Relaxed point defects in RhIr3Al4 (I4/mmm)

Each is one defect in a periodic cell, named by the atoms that it adds and removes. Nearby atoms may have rearranged, and its site needn't be the most stable one. Unless it was free, the lattice is the bulk crystal's, which may come from another functional.

One interstitial H atom (Al8HIr6Rh2), relaxed in r2SCAN with the lattice free:
17
Lattice="4.1655 4.1655 0 4.1644 -4.1644 -0.0001 -6.2467 6.2468 -6.2879" pbc="T T T"
Ir -4.11 4.16 -6.255
Rh -6.193 6.242 -6.258
Ir 0.055 4.161 -6.234
Al 0.022 2.078 -4.695
Al -2.028 4.128 -4.695
Al 2.137 4.193 -4.695
H -2.028 6.243 -4.681
Al 0.087 6.243 -4.695
Ir 0.054 -0.004 -3.111
Ir -2.028 2.078 -3.115
Ir 0.055 4.161 -3.148
Ir 2.137 2.078 -2.996
Al 2.124 -0.019 -1.537
Al 0.04 2.066 -1.537
Al 4.234 2.091 -1.537
Al 2.149 4.175 -1.537
Rh 4.219 -0.004 -0.118
